Relaxed point defects in TcTa4 (I4/m)

Each is one defect in a periodic cell, named by the atoms that it adds and removes. Nearby atoms may have rearranged, and its site needn't be the most stable one. Unless it was free, the lattice is the bulk crystal's, which may come from another functional.

One Ta vacancy (Ta47Tc12), relaxed in r2SCAN:
59
Lattice="-7.3403 7.3403 0 7.3403 0 9.5684 14.6807 14.6807 19.1368" pbc="T T T"
Ta -0.673 2.172 1.584
Ta 1.61 3.008 3.186
Ta -1.526 4.359 3.191
Tc 3.67 3.671 4.798
Ta 0.697 5.197 4.779
Ta -2.134 6.654 4.788
Ta 4.361 1.528 6.391
Ta 2.981 5.827 6.384
Tc 0.002 7.346 6.383
Tc 3.666 3.675 7.973
Ta 5.199 6.663 7.976
Ta 2.124 8.083 7.998
Ta -0.668 9.507 7.996
Ta 5.772 4.378 9.57
Ta 2.968 5.837 9.57
Ta 4.324 8.961 9.615
Tc 1.402 10.273 9.564
Tc 0.012 14.648 9.562
Ta 8.01 5.135 11.125
Ta 2.097 8.057 11.136
Ta 5.193 6.675 11.163
Ta 6.691 9.443 11.156
Ta 4.336 8.918 12.731
Ta 8.88 10.322 12.741
Ta 5.745 11.668 12.702
Ta 3.007 13.093 12.732
Tc 7.348 7.322 12.757
Ta 6.643 9.476 14.332
Ta 8.021 12.544 14.345
Ta 5.205 13.988 14.345
Ta 9.482 8.024 14.35
Tc 11.01 11.014 14.357
Ta 8.87 10.324 15.905
Ta 5.82 11.698 15.943
Ta 11.693 8.871 15.96
Ta 10.32 13.147 15.959
Tc 7.34 14.672 15.952
Tc 10.991 10.997 17.532
Ta 9.476 15.341 17.55
Ta 8.043 12.478 17.57
Ta 12.531 13.98 17.554
Ta 6.641 16.817 17.556
Tc 14.668 14.677 19.131
Ta 11.7 16.214 19.136
Ta 8.877 17.657 19.136
Ta 13.098 11.67 19.161
Ta 10.354 13.044 19.182
Ta 15.354 12.545 20.728
Ta 12.563 14.027 20.731
Ta 9.486 15.324 20.727
Tc 11.006 18.358 20.735
Tc 14.682 14.691 22.328
Ta 11.701 16.218 22.324
Ta 10.318 20.501 22.322
Ta 16.819 15.376 23.914
Ta 13.997 16.818 23.934
Ta 16.212 17.663 25.53
Ta 13.16 19.04 25.527
Ta 15.367 19.893 27.114

One Tc vacancy (Ta48Tc11), relaxed in r2SCAN:
59
Lattice="-7.3403 7.3403 0 7.3403 0 9.5684 14.6807 14.6807 19.1368" pbc="T T T"
Ta -0.661 2.082 1.557
Ta 1.53 2.973 3.18
Ta -1.53 4.355 3.191
Tc 3.67 3.67 4.784
Ta 0.688 5.194 4.791
Ta -2.146 6.652 4.791
Ta 4.367 1.53 6.389
Ta 2.973 5.81 6.389
Tc 0 7.34 6.368
Tc 3.67 3.67 7.966
Ta 5.206 6.65 7.97
Ta 2.082 8.001 8.012
Ta -0.661 9.423 8.012
Ta 5.821 4.341 9.568
Ta 3.019 5.781 9.568
Tc 7.34 7.34 9.568
Ta 4.341 8.859 9.568
Ta 1.559 10.36 9.568
Ta 2.082 8.001 11.125
Ta 8.031 5.206 11.166
Ta 5.206 6.65 11.166
Ta 6.65 9.475 11.166
Tc 3.67 11.01 11.171
Ta 5.81 11.707 12.748
Tc 7.34 7.34 12.763
Ta 4.355 8.87 12.76
Ta 8.87 10.326 12.76
Ta 2.985 13.151 12.76
Ta 8.028 12.535 14.346
Ta 5.194 13.993 14.346
Ta 9.486 8.028 14.359
Ta 6.652 9.486 14.359
Tc 11.01 11.01 14.353
Ta 11.695 8.87 15.946
Ta 5.811 11.695 15.946
Ta 10.326 13.151 15.946
Tc 7.34 14.681 15.942
Ta 8.871 10.314 15.957
Tc 11.01 11.01 17.534
Ta 8.031 12.546 17.539
Ta 9.475 15.371 17.539
Ta 6.65 16.815 17.539
Ta 12.598 14.02 17.58
Ta 13.121 11.661 19.137
Ta 10.34 13.162 19.137
Ta 11.661 16.24 19.137
Ta 8.859 17.68 19.137
Ta 15.342 12.598 20.693
Ta 12.598 14.02 20.693
Ta 9.475 15.371 20.735
Tc 11.01 18.351 20.739
Tc 14.681 14.681 22.337
Ta 11.707 16.211 22.316
Ta 10.314 20.491 22.316
Ta 16.827 15.369 23.914
Ta 13.993 16.827 23.914
Ta 16.21 17.666 25.514
Ta 13.15 19.048 25.526
Ta 15.342 19.939 27.149
